Relaxed point defects in LiTaO2 (P63/mmc)

Each is one defect in a periodic cell, named by the atoms that it adds and removes. Nearby atoms may have rearranged, and its site needn't be the most stable one. Unless it was free, the lattice is the bulk crystal's, which may come from another functional.

Li in place of one O atom (Li25O47Ta24, charge -3), loosely relaxed in r2SCAN:
96
Lattice="8.6721 5.0069 0 0 10.0137 0 0 0 10.4801" pbc="T T T"
O 1.446 0.834 1.273
O 0 3.341 1.275
O 2.898 3.342 1.294
O 1.447 5.839 1.292
O 4.335 5.844 1.294
O 7.222 5.839 1.274
O 0 8.335 1.294
O 2.888 8.343 1.294
O 5.773 8.349 1.295
O 7.225 10.848 1.293
O 4.336 10.853 1.293
O 5.782 13.351 1.293
Ta 2.89 1.669 2.617
Ta 1.449 4.171 2.619
Ta 4.344 4.176 2.619
Ta 0.003 6.665 2.619
Ta 2.891 6.673 2.619
Ta 5.784 6.676 2.618
Ta 8.671 6.674 2.597
Ta 1.444 9.181 2.616
Ta 4.331 9.185 2.618
Ta 7.227 9.176 2.617
Ta 5.783 11.681 2.618
Ta 7.23 14.185 2.618
O 2.909 3.347 3.948
O 0.001 8.324 3.947
O 2.889 8.342 3.949
O 5.762 8.355 3.948
O 1.421 0.847 3.958
O 1.449 5.841 3.954
O 4.335 5.845 3.953
O 7.249 5.855 3.961
O 8.67 8.316 3.96
O 7.224 10.847 3.953
O 4.337 10.852 3.95
O 5.783 13.349 3.954
Li 0.001 4.956 5.299
Li 5.825 5.031 5.298
Li 2.94 5.068 5.305
Li 1.473 7.436 5.304
Li 4.257 7.525 5.305
Li 2.84 10.042 5.298
Li 5.73 10.075 5.304
Li 7.2 12.444 5.305
Li 4.414 12.53 5.304
Li 1.84 2.736 5.409
Li 6.828 7.74 5.405
Li 8.669 14.563 5.407
Li 0 1.671 5.493
O 4.328 4.165 6.516
O 1.506 4.272 6.474
O 0.004 6.685 6.514
O 2.895 6.678 6.515
O 5.67 6.679 6.478
O 1.503 9.081 6.475
O 4.344 9.175 6.509
O 7.169 9.275 6.478
O 3.006 11.682 6.473
O 5.783 11.679 6.515
O 7.172 14.085 6.475
Ta 1.439 0.837 7.769
Ta 0 3.339 7.772
Ta 7.225 5.839 7.771
Ta 2.874 3.324 7.886
Ta 1.457 5.846 7.878
Ta 4.332 5.841 7.882
Ta 2.895 8.339 7.881
Ta 5.793 8.34 7.888
Ta 0.004 8.362 7.887
Ta 4.344 10.85 7.88
Ta 7.227 10.853 7.882
Ta 5.783 13.341 7.879
O 8.67 6.676 9.129
O 2.936 1.704 9.249
O 4.356 4.182 9.246
O 0.003 6.653 9.246
O 2.894 6.677 9.246
O 4.318 9.191 9.244
O 5.783 11.68 9.246
O 1.498 4.189 9.251
O 5.737 6.717 9.257
O 1.437 9.121 9.25
O 7.169 9.199 9.257
O 7.24 14.132 9.252
Li 0 0.002 10.367
Li 1.443 2.501 10.368
Li 4.338 2.519 10.438
Li 2.903 4.999 10.438
Li 5.833 5.039 10.381
Li 1.433 7.501 10.438
Li 4.336 7.523 10.439
Li 7.225 7.51 10.366
Li 2.835 10.045 10.381
Li 5.77 10.008 10.439
Li 8.669 9.953 10.381
Li 7.239 12.51 10.438

Li in place of one O atom (Li25O47Ta24, charge -2, atomic moments summing to 0.7 μB), loosely relaxed in r2SCAN:
96
Lattice="8.6721 5.0069 0 0 10.0137 0 0 0 10.4801" pbc="T T T"
O 0.003 3.342 1.277
O 2.899 3.339 1.297
O 1.449 5.838 1.294
O 4.34 5.843 1.295
O 7.224 5.837 1.279
O 0.005 8.339 1.297
O 2.891 8.341 1.294
O 5.777 8.349 1.295
O 1.449 10.846 1.278
O 7.229 10.846 1.295
O 4.341 10.852 1.296
O 5.787 13.353 1.293
Ta 0 1.671 2.592
Ta 1.449 4.171 2.619
Ta 4.349 4.175 2.619
Ta 0.003 6.665 2.62
Ta 2.896 6.675 2.619
Ta 5.788 6.681 2.619
Ta 1.458 9.179 2.619
Ta 4.328 9.182 2.619
Ta 7.231 9.174 2.619
Ta 2.895 11.674 2.619
Ta 5.79 11.685 2.619
Ta 7.232 14.181 2.619
O 2.912 3.345 3.949
O 0.006 8.323 3.949
O 5.763 8.358 3.946
O 1.415 0.851 3.967
O 0.003 3.303 3.965
O 1.451 5.838 3.955
O 4.339 5.843 3.954
O 7.258 5.856 3.963
O 2.891 8.341 3.956
O 7.228 10.844 3.954
O 4.341 10.852 3.954
O 5.787 13.35 3.956
Li -0.001 4.976 5.289
Li 5.806 5.021 5.286
Li 2.935 5.063 5.293
Li 1.479 7.43 5.297
Li 4.251 7.523 5.296
Li 2.852 10.035 5.305
Li 5.727 10.085 5.296
Li 7.201 12.449 5.293
Li 4.418 12.527 5.297
Li 1.849 2.716 5.386
Li 8.649 6.684 5.374
Li 6.804 7.759 5.408
Li 0.021 9.551 5.394
O 1.477 4.242 6.481
O 4.321 4.162 6.521
O 0.003 6.687 6.521
O 2.886 6.672 6.522
O 5.668 6.692 6.483
O 1.5 9.091 6.494
O 4.336 9.181 6.515
O 7.159 9.273 6.489
O 2.981 11.675 6.492
O 5.781 11.688 6.523
O 7.183 14.108 6.477
Ta 7.228 5.873 7.743
Ta 8.633 8.338 7.773
Ta 1.45 10.832 7.817
Ta 2.862 3.315 7.883
Ta 5.784 3.345 7.875
Ta 1.444 5.834 7.878
Ta 4.33 5.839 7.876
Ta 2.902 8.34 7.886
Ta 0.012 8.366 7.884
Ta 5.771 8.359 7.889
Ta 4.344 10.844 7.885
Ta 7.226 10.857 7.88
O 8.652 6.681 9.139
O 2.93 1.698 9.245
O 1.489 4.175 9.235
O 4.351 4.174 9.229
O 0.009 6.66 9.233
O 2.892 6.666 9.236
O 5.747 6.704 9.236
O 1.443 9.128 9.248
O 4.322 9.19 9.25
O 7.189 9.2 9.24
O 5.79 11.691 9.236
O 7.249 14.144 9.233
Li 1.437 2.508 10.384
Li 4.338 2.516 10.444
Li 0.005 4.959 10.4
Li 2.899 4.995 10.443
Li 5.829 5.03 10.392
Li 8.658 5.008 10.384
Li 1.438 7.503 10.446
Li 4.341 7.511 10.449
Li 7.225 7.506 10.384
Li 2.854 10.036 10.413
Li 5.781 10.012 10.45
Li 7.241 12.52 10.444

Ta in place of one Li atom (Li23O48Ta25, charge +2, atomic moments summing to 1.6 μB), loosely relaxed in r2SCAN:
96
Lattice="8.6721 5.0069 0 0 10.0137 0 0 0 10.4801" pbc="T T T"
Li 1.541 7.351 0.003
Li 7.147 7.661 0.003
O 7.193 5.834 1.224
O 1.492 10.867 1.248
O 8.656 13.316 1.226
O 2.896 3.334 1.286
O 1.445 5.827 1.284
O 4.328 5.834 1.286
O 2.889 8.335 1.283
O 5.776 8.34 1.285
O 8.67 8.336 1.283
O 4.344 10.842 1.287
O 7.225 10.834 1.285
O 5.778 13.342 1.289
Ta 0.005 1.668 2.619
Ta 1.447 4.166 2.623
Ta 4.334 4.163 2.624
Ta 0.003 6.658 2.616
Ta 2.892 6.665 2.624
Ta 5.774 6.672 2.616
Ta 1.457 9.17 2.619
Ta 4.34 9.17 2.623
Ta 7.228 9.171 2.623
Ta 2.904 11.679 2.621
Ta 5.782 11.671 2.625
Ta 7.217 14.172 2.63
O 7.228 5.833 3.946
O 0.001 8.339 3.946
O 1.442 10.839 3.947
O 0 3.323 3.953
O 2.89 3.328 3.953
O 1.44 5.836 3.952
O 4.34 5.835 3.952
O 2.885 8.34 3.953
O 5.781 8.331 3.952
O 4.335 10.84 3.953
O 7.232 10.844 3.952
O 5.781 13.344 3.956
Li 1.445 2.502 5.231
Li 0.001 5.005 5.24
Li 2.889 5.003 5.237
Li 5.778 5.012 5.244
Li 1.435 7.507 5.246
Li 4.335 7.506 5.237
Li 7.225 7.497 5.243
Li 2.897 10.008 5.231
Li 5.785 10.007 5.237
Li 4.339 12.513 5.233
Li 7.239 12.505 5.247
Li 8.67 15.013 5.246
O 1.439 4.168 6.518
O 4.335 4.169 6.514
O 0.001 6.679 6.526
O 2.891 6.678 6.519
O 5.79 6.668 6.527
O 8.668 6.662 6.539
O 1.436 9.176 6.541
O 4.334 9.17 6.517
O 7.234 9.172 6.52
O 2.891 11.678 6.512
O 5.783 11.677 6.514
O 7.238 14.186 6.544
Ta 2.889 3.339 7.844
Ta 4.332 5.838 7.85
Ta 4.339 10.842 7.844
Ta 1.461 10.854 7.847
Ta 5.76 13.337 7.846
Ta 1.445 5.841 7.851
Ta 7.221 5.832 7.883
Ta 2.903 8.332 7.855
Ta 5.782 8.342 7.851
Ta 8.669 8.354 7.856
Ta 7.225 10.843 7.851
Ta 8.665 13.347 7.885
O 1.449 4.181 9.185
O 4.318 4.162 9.181
O 0.001 6.672 9.2
O 2.901 6.668 9.19
O 5.782 6.672 9.198
O 4.35 9.172 9.186
O 7.228 9.184 9.19
O 2.898 11.682 9.181
O 5.768 11.667 9.182
O 7.107 14.116 9.245
O 0.047 1.739 9.259
O 1.54 9.178 9.26
Ta 8.661 15.007 10.429
Li 1.519 2.631 10.479
Li 0 5.006 10.475
Li 2.896 4.993 10.473
Li 5.628 4.975 10.465
Li 4.343 7.5 10.475
Li 3.042 10.002 10.475
Li 5.776 10.007 10.473
Li 7.131 12.378 10.471
Li 4.33 12.506 10.472

Ta in place of one Li atom (Li23O48Ta25, charge +4), loosely relaxed in r2SCAN:
96
Lattice="8.6721 5.0069 0 0 10.0137 0 0 0 10.4801" pbc="T T T"
O 7.215 5.843 1.169
O 0.004 8.328 1.172
O 1.455 10.843 1.171
O 0.002 3.33 1.282
O 2.897 3.332 1.29
O 1.447 5.827 1.289
O 4.331 5.836 1.29
O 2.892 8.337 1.284
O 5.777 8.343 1.291
O 4.343 10.844 1.289
O 7.229 10.836 1.289
O 5.784 13.344 1.283
Ta 0.001 1.677 2.617
Ta 1.447 4.17 2.62
Ta 4.334 4.161 2.62
Ta 0.005 6.654 2.61
Ta 2.896 6.664 2.62
Ta 5.773 6.674 2.609
Ta 1.464 9.163 2.618
Ta 4.343 9.172 2.62
Ta 7.231 9.178 2.62
Ta 2.905 11.679 2.61
Ta 5.779 11.671 2.62
Ta 7.215 14.173 2.617
O 0.001 3.326 3.944
O 2.887 3.32 3.94
O 1.441 5.84 3.94
O 4.347 5.833 3.939
O 7.235 5.831 3.931
O 0 8.346 3.93
O 2.887 8.34 3.944
O 5.787 8.33 3.939
O 1.438 10.838 3.931
O 4.328 10.843 3.94
O 7.234 10.851 3.94
O 5.786 13.347 3.943
Li 1.447 2.498 5.238
Li 0 5 5.238
Li 2.89 4.998 5.237
Li 5.778 5 5.236
Li 1.446 7.501 5.238
Li 4.336 7.504 5.237
Li 7.226 7.507 5.236
Li 0.001 10.007 5.237
Li 2.894 10.009 5.238
Li 5.783 10.01 5.238
Li 4.336 12.511 5.238
Li 7.226 12.509 5.237
O 0 1.654 6.545
O 1.438 4.157 6.535
O 4.344 4.165 6.536
O 0 6.675 6.532
O 2.885 6.678 6.535
O 5.785 6.667 6.53
O 1.438 9.177 6.545
O 4.326 9.174 6.535
O 7.231 9.167 6.536
O 2.887 11.674 6.532
O 5.785 11.687 6.535
O 7.235 14.184 6.544
Ta 2.89 3.336 7.855
Ta 1.444 5.83 7.855
Ta 4.329 5.839 7.855
Ta 7.208 5.845 7.856
Ta 2.901 8.332 7.865
Ta 5.773 8.341 7.855
Ta 8.67 8.351 7.865
Ta 1.457 10.85 7.859
Ta 4.339 10.844 7.855
Ta 7.223 10.84 7.855
Ta 5.77 13.341 7.865
Ta 8.67 13.331 7.858
O 1.443 4.172 9.186
O 4.33 4.163 9.185
O 2.895 6.665 9.185
O 5.781 6.67 9.192
O 4.341 9.171 9.185
O 7.225 9.18 9.184
O 2.889 11.677 9.192
O 5.775 11.676 9.186
O 8.671 11.678 9.192
O 8.668 6.68 9.304
O 1.459 9.164 9.304
O 7.217 14.178 9.304
Li 1.547 2.675 10.478
Li 0 5.001 10.478
Li 2.89 4.999 10.478
Li 5.577 5.003 10.478
Li 1.549 7.327 10.478
Li 4.336 7.505 10.478
Li 7.125 7.681 10.478
Ta 0.001 10.007 10.476
Li 3.095 10.008 10.477
Li 5.782 10.007 10.478
Li 7.123 12.332 10.478
Li 4.336 12.512 10.478

Ta in place of one Li atom (Li23O48Ta25, charge -2), loosely relaxed in r2SCAN:
96
Lattice="8.6721 5.0069 0 0 10.0137 0 0 0 10.4801" pbc="T T T"
Li 4.331 2.508 0.013
Li 2.89 4.997 0.015
Li 1.53 7.352 0.022
Li 4.344 7.514 0.012
Li 7.182 7.639 0.016
Li 5.783 10.008 0.016
Li 8.668 10.032 0.017
Ta 8.667 14.879 0.083
O 8.634 12.941 1.042
O 1.481 1.05 1.177
O 7.191 6.054 1.177
O 5.739 3.316 1.261
O 2.912 3.359 1.304
O 1.479 5.781 1.288
O 4.33 5.843 1.284
O 2.93 8.326 1.253
O 5.761 8.363 1.296
O 8.668 8.398 1.289
O 4.336 10.849 1.281
O 7.18 10.783 1.296
Ta 7.295 4.212 2.384
Ta 1.393 9.225 2.411
Ta 2.891 1.674 2.619
Ta 1.451 4.183 2.645
Ta 2.89 6.681 2.644
Ta 5.778 6.679 2.618
Ta 8.67 6.738 2.617
Ta 4.316 9.17 2.646
Ta 8.666 11.665 2.61
Ta 4.358 4.163 2.654
Ta 7.216 9.188 2.651
Ta 5.773 11.686 2.654
O 0 8.419 3.812
O 7.236 5.825 3.905
O 1.429 10.834 3.908
O 2.874 3.326 3.979
O 1.45 5.843 3.98
O 4.363 5.827 3.979
O 2.987 8.278 4.024
O 5.787 8.33 3.984
O 8.671 8.357 4.002
O 4.296 10.827 3.985
O 7.218 10.845 3.988
O 5.66 13.28 4.047
Li 1.448 2.486 5.229
Li 5.812 4.939 5.185
Li 0.001 4.998 5.228
Li 2.899 5.009 5.228
Li 1.416 7.516 5.234
Li 4.345 7.491 5.235
Li 7.226 7.478 5.244
Li 2.856 9.951 5.184
Li 5.776 10.008 5.232
Li 4.327 12.498 5.238
Li 7.232 12.516 5.221
Li 8.668 14.982 5.201
O 0.005 6.532 6.428
O 0.003 1.652 6.55
O 1.455 4.141 6.508
O 4.345 4.172 6.518
O 2.901 6.667 6.508
O 5.796 6.66 6.524
O 7.231 9.141 6.507
O 4.343 9.17 6.516
O 2.895 11.675 6.51
O 5.782 11.677 6.509
O 1.419 9.184 6.587
O 7.276 14.2 6.602
Ta 2.892 3.34 7.845
Ta 4.335 5.839 7.85
Ta 1.431 5.851 7.821
Ta 5.791 8.344 7.849
Ta 4.347 10.847 7.844
Ta 7.245 10.855 7.822
Ta 0.005 3.342 7.857
Ta 7.229 5.844 7.916
Ta 2.903 8.333 7.863
Ta 1.476 10.859 7.881
Ta 5.781 13.34 7.866
Ta 0.006 8.437 8.094
O 2.923 1.688 9.194
O 1.448 4.18 9.184
O 4.287 4.166 9.192
O 0.006 6.626 9.191
O 2.905 6.655 9.19
O 5.764 6.693 9.203
O 4.388 9.174 9.188
O 7.238 9.183 9.191
O 5.772 11.654 9.189
O 0.024 1.729 9.254
O 6.957 4.163 9.335
O 1.698 9.21 9.302
Li 1.482 2.619 10.478
Li 5.623 5.017 10.477
Li 3.039 10.029 10.475
Li 7.117 12.375 10.474

Ta in place of one Li atom (Li23O48Ta25, charge -4), loosely relaxed in r2SCAN:
96
Lattice="8.6721 5.0069 0 0 10.0137 0 0 0 10.4801" pbc="T T T"
Li 4.316 2.519 0.018
Li 1.488 2.577 0.015
Li 2.891 5.016 0.003
Li 1.482 7.408 0.049
Li 4.346 7.512 0.011
Li 2.979 10.025 0.046
Li 5.755 9.952 0
Li 6.956 12.195 -0.001
O 8.43 12.856 0.787
O 1.483 0.909 1.248
O 1.495 5.816 1.247
O 7.207 6.002 1.171
O 5.727 3.306 1.31
O 0.011 3.376 1.273
O 2.909 3.367 1.27
O 4.334 5.866 1.271
O 2.912 8.386 1.291
O 5.769 8.366 1.277
O 7.154 10.762 1.291
O 4.346 10.871 1.301
Ta 7.441 14.157 2.361
Ta 8.666 11.765 2.546
Ta 0.022 1.709 2.635
Ta 2.918 1.719 2.643
Ta 1.462 4.204 2.621
Ta 2.897 6.71 2.625
Ta 5.795 6.661 2.622
Ta 4.352 9.196 2.647
Ta 7.231 9.186 2.637
Ta 4.372 4.194 2.656
Ta 1.469 9.261 2.689
Ta 5.787 11.712 2.674
O 1.456 5.878 3.941
O 1.467 0.92 4.014
O 0.009 3.374 3.98
O 2.878 3.379 3.995
O 7.247 5.844 3.953
O 4.336 5.863 3.98
O 2.944 8.326 4.005
O 5.796 8.343 3.987
O 0.021 8.39 3.986
O 4.332 10.844 4.001
O 7.239 10.858 3.971
O 5.661 3.287 4.068
Li 1.457 2.517 5.234
Li 4.352 2.514 5.25
Li 5.838 4.949 5.184
Li 0.007 5.023 5.174
Li 2.907 5.027 5.225
Li 4.328 7.497 5.234
Li 7.218 7.471 5.244
Li 2.874 10.005 5.233
Li 5.794 10.021 5.224
Li 7.267 12.539 5.216
Li 1.343 7.504 5.275
Li 8.641 14.997 5.254
O 0.019 6.498 6.396
O 0.058 1.703 6.505
O 1.482 4.16 6.486
O 4.354 4.187 6.524
O 2.904 6.677 6.509
O 5.738 6.684 6.501
O 7.224 9.14 6.475
O 4.322 9.17 6.499
O 2.916 11.694 6.49
O 5.775 11.669 6.489
O 7.265 4.232 6.629
O 1.421 9.183 6.566
Ta 0.032 3.365 7.837
Ta 2.91 3.353 7.844
Ta 1.442 5.856 7.803
Ta 5.787 8.343 7.83
Ta 4.34 10.836 7.828
Ta 7.243 10.838 7.786
Ta 1.486 0.866 7.852
Ta 4.364 5.84 7.861
Ta 7.306 5.921 7.904
Ta 2.877 8.337 7.859
Ta 5.791 13.337 7.892
Ta 8.601 13.44 8.104
O 0.004 6.576 9.119
O 2.926 1.689 9.198
O 0.099 1.768 9.245
O 1.458 4.196 9.176
O 4.279 4.173 9.214
O 2.907 6.669 9.19
O 5.791 6.727 9.203
O 4.362 9.165 9.178
O 7.24 9.186 9.171
O 5.728 11.55 9.168
O 1.647 9.238 9.316
O 6.905 13.736 9.512
Li 5.686 4.955 10.449
Ta 8.554 14.796 10.413
Li 7.206 7.586 10.477
Li 8.671 10.056 10.477

Ta in place of one Li atom (Li23O48Ta25, charge +3, atomic moments summing to 0.8 μB), loosely relaxed in r2SCAN:
96
Lattice="8.6721 5.0069 0 0 10.0137 0 0 0 10.4801" pbc="T T T"
Li 1.539 7.335 0.001
Li 3.083 10.012 0.001
O 7.212 5.843 1.186
O 1.474 10.863 1.215
O 8.668 13.31 1.214
O 0.001 3.329 1.286
O 2.899 3.333 1.288
O 1.447 5.824 1.289
O 4.331 5.837 1.285
O 2.889 8.339 1.285
O 5.777 8.342 1.286
O 4.346 10.846 1.289
O 7.229 10.834 1.287
O 5.784 13.345 1.286
Ta 0.006 1.672 2.625
Ta 1.451 4.166 2.622
Ta 4.336 4.165 2.621
Ta 0.005 6.655 2.618
Ta 2.897 6.663 2.621
Ta 5.773 6.674 2.613
Ta 1.459 9.165 2.622
Ta 4.345 9.171 2.621
Ta 7.228 9.175 2.621
Ta 2.905 11.679 2.618
Ta 5.784 11.672 2.622
Ta 7.221 14.17 2.626
O 0.001 3.328 3.949
O 2.891 3.325 3.947
O 1.444 5.836 3.947
O 4.345 5.835 3.946
O 7.231 5.833 3.94
O 0.001 8.339 3.943
O 2.888 8.34 3.947
O 5.785 8.331 3.946
O 1.446 10.84 3.943
O 4.334 10.842 3.947
O 7.232 10.845 3.948
O 5.784 13.346 3.949
Li 1.448 2.501 5.238
Li 0 5 5.238
Li 2.89 5 5.238
Li 5.778 5.002 5.237
Li 1.448 7.502 5.237
Li 4.336 7.504 5.238
Li 7.224 7.507 5.237
Li 0 10.008 5.237
Li 2.895 10.007 5.238
Li 5.782 10.009 5.238
Li 4.336 12.511 5.238
Li 7.224 12.507 5.237
O 1.44 4.163 6.528
O 4.338 4.165 6.529
O -0.001 6.672 6.526
O 2.887 6.676 6.53
O 5.785 6.668 6.528
O 8.671 6.668 6.532
O 1.442 9.175 6.535
O 4.328 9.172 6.529
O 7.228 9.172 6.529
O 2.888 11.675 6.525
O 5.782 11.682 6.528
O 7.227 14.182 6.533
Ta 1.452 0.838 7.849
Ta 8.667 13.334 7.849
Ta 2.888 3.334 7.853
Ta 1.443 5.833 7.854
Ta 4.329 5.837 7.854
Ta 7.213 5.843 7.853
Ta 2.899 8.333 7.862
Ta 5.775 8.343 7.854
Ta 8.667 8.352 7.857
Ta 4.335 10.843 7.854
Ta 7.223 10.842 7.853
Ta 5.767 13.342 7.857
O 1.443 4.174 9.187
O 4.326 4.162 9.186
O -0.001 6.672 9.19
O 2.895 6.666 9.189
O 5.783 6.668 9.191
O 4.341 9.171 9.189
O 7.225 9.183 9.186
O 2.888 11.676 9.19
O 5.773 11.674 9.187
O 0.004 1.697 9.261
O 1.46 9.164 9.288
O 7.199 14.158 9.259
Li 1.538 2.657 10.478
Li 0 5.001 10.478
Li 2.89 4.999 10.478
Li 5.589 4.997 10.474
Li 4.336 7.504 10.478
Li 7.134 7.673 10.474
Ta 0 10.007 10.477
Li 5.783 10.009 10.478
Li 7.134 12.351 10.478
Li 4.336 12.511 10.478

Ta in place of one Li atom (Li23O48Ta25, charge +1, atomic moments summing to 0.8 μB), loosely relaxed in r2SCAN:
96
Lattice="8.6721 5.0069 0 0 10.0137 0 0 0 10.4801" pbc="T T T"
Li 5.579 4.99 0.005
Li 1.548 7.362 0
Li 7.163 7.637 0.004
O 7.213 5.804 1.223
O 1.433 10.822 1.232
O 8.646 13.347 1.215
O 2.885 3.324 1.284
O 1.437 5.824 1.28
O 4.316 5.826 1.287
O 2.885 8.325 1.284
O 5.771 8.331 1.282
O 8.662 8.332 1.28
O 4.334 10.835 1.285
O 7.212 10.831 1.282
O 5.751 13.324 1.314
Ta 1.434 4.158 2.615
Ta 4.323 4.155 2.63
Ta 2.883 6.66 2.621
Ta 5.766 6.658 2.612
Ta 8.665 6.661 2.613
Ta 1.445 9.162 2.618
Ta 4.329 9.16 2.619
Ta 7.221 9.164 2.617
Ta 2.884 11.664 2.612
Ta 5.771 11.663 2.63
Ta 8.659 11.66 2.61
Ta 7.203 14.165 2.629
O 2.874 3.319 3.946
O 1.433 5.83 3.939
O 7.219 5.824 3.949
O 5.777 8.323 3.943
O 8.664 8.322 3.945
O 1.432 10.831 3.946
O 4.324 10.828 3.948
O 7.222 10.832 3.944
O 8.662 13.338 3.948
O 4.328 5.829 3.951
O 2.878 8.333 3.95
O 5.774 13.338 3.963
Li 1.445 2.501 5.234
Li 0.001 4.999 5.245
Li 2.888 5.008 5.24
Li 4.333 7.505 5.242
Li 2.899 10.007 5.235
Li 5.794 10.004 5.24
Li 4.352 12.518 5.239
Li 5.784 5.022 5.272
Li 1.394 7.495 5.289
Li 7.219 7.483 5.264
Li 0.001 10.002 5.283
Li 7.283 12.491 5.298
O 1.448 4.167 6.502
O 4.354 4.186 6.498
O 0.008 6.578 6.475
O 2.893 6.69 6.508
O 5.77 6.684 6.52
O 4.349 9.175 6.5
O 7.243 9.156 6.51
O 2.92 11.696 6.477
O 5.802 11.688 6.498
O 0.005 1.656 6.552
O 7.284 4.206 6.618
O 1.444 9.198 6.564
Ta 2.905 3.356 7.824
Ta 4.338 5.848 7.845
Ta 1.447 5.855 7.833
Ta 2.918 8.345 7.848
Ta 5.798 8.347 7.843
Ta 1.517 10.889 7.836
Ta 4.364 10.857 7.826
Ta 7.241 10.855 7.839
Ta 0.014 3.353 7.85
Ta 7.244 5.845 7.946
Ta 5.78 13.343 7.859
Ta 0.029 8.398 8.007
O 2.935 1.698 9.17
O 1.455 4.193 9.169
O 4.28 4.173 9.177
O 0.019 6.662 9.208
O 2.908 6.678 9.186
O 5.78 6.699 9.206
O 4.376 9.18 9.172
O 7.243 9.186 9.189
O 5.763 11.648 9.18
O 0.133 1.77 9.276
O 1.682 9.271 9.28
O 6.88 4.081 9.406
Ta 8.616 14.93 10.225
Li 4.334 2.505 10.453
Li 1.527 2.613 10.468
Li 0 5.006 10.458
Li 2.879 4.994 10.451
Li 4.341 7.514 10.46
Li 3.053 10.03 10.47
Li 5.783 10.002 10.453
Li 7.101 12.381 10.468

Ta in place of one Li atom (Li23O48Ta25, charge -1, atomic moments summing to 0.8 μB), loosely relaxed in r2SCAN:
96
Lattice="8.6721 5.0069 0 0 10.0137 0 0 0 10.4801" pbc="T T T"
Li 1.493 2.592 0.001
Li 0.004 5.013 0.004
Li 1.545 7.348 0.002
Li 7.176 7.634 0.01
Li 7.148 12.377 -0.001
Ta 8.627 14.878 0.022
O 0.078 8.002 1.091
O 1.485 0.941 1.213
O 7.178 6.04 1.191
O 2.905 3.342 1.298
O 5.753 3.322 1.268
O 0.004 3.369 1.29
O 1.477 5.777 1.287
O 4.324 5.843 1.283
O 2.916 8.334 1.268
O 5.761 8.366 1.292
O 7.204 10.8 1.287
O 4.341 10.852 1.282
Ta 7.301 4.221 2.426
Ta 1.428 9.202 2.527
Ta 0.002 1.709 2.616
Ta 1.452 4.176 2.639
Ta 4.359 4.167 2.641
Ta 2.891 6.668 2.628
Ta 5.774 6.679 2.615
Ta 4.328 9.183 2.629
Ta 7.222 9.185 2.641
Ta 2.899 11.684 2.619
Ta 5.784 11.688 2.641
Ta 8.666 11.665 2.611
O 7.238 5.827 3.908
O 1.441 10.838 3.933
O 8.67 13.399 3.864
O -0.001 3.34 3.982
O 2.884 3.326 3.967
O 1.449 5.844 3.968
O 4.345 5.838 3.968
O 2.891 8.332 3.954
O 5.771 8.336 3.97
O 4.311 10.832 3.97
O 7.22 10.843 3.974
O 5.697 13.295 4.01
Li 1.447 2.493 5.239
Li 2.895 5.009 5.236
Li 5.809 4.952 5.197
Li 4.324 7.502 5.233
Li 2.869 9.983 5.213
Li 5.782 10.011 5.237
Li 8.67 10.008 5.236
Li 4.347 12.51 5.234
Li 7.242 12.515 5.242
Li 8.662 14.989 5.236
Li 1.392 7.503 5.269
Li 7.22 7.484 5.252
O 0 6.549 6.448
O -0.001 1.654 6.544
O 1.446 4.148 6.508
O 4.345 4.172 6.511
O 2.891 6.675 6.505
O 5.787 6.663 6.521
O 7.23 9.144 6.507
O 4.336 9.167 6.507
O 2.893 11.677 6.505
O 5.784 11.677 6.505
O 1.423 9.183 6.582
O 7.271 14.199 6.602
Ta 2.89 3.341 7.84
Ta 4.33 5.839 7.845
Ta 1.43 5.851 7.828
Ta 5.788 8.342 7.846
Ta 4.346 10.847 7.838
Ta 7.24 10.852 7.83
Ta 0.003 3.339 7.858
Ta 7.228 5.843 7.911
Ta 2.899 8.335 7.861
Ta 1.474 10.862 7.875
Ta 5.779 13.336 7.865
Ta 0.005 8.432 8.071
O 2.918 1.686 9.19
O 1.445 4.179 9.18
O 4.281 4.167 9.184
O 0.004 6.633 9.201
O 2.905 6.657 9.188
O 5.763 6.692 9.199
O 4.378 9.172 9.183
O 7.234 9.181 9.19
O 5.766 11.65 9.187
O 0.033 1.727 9.262
O 1.677 9.224 9.298
O 6.934 4.147 9.35
Li 4.341 2.508 10.476
Li 2.883 4.988 10.478
Li 5.607 5.014 10.473
Li 4.343 7.518 10.478
Li 3.041 10.027 10.467
Li 5.787 10.01 10.479
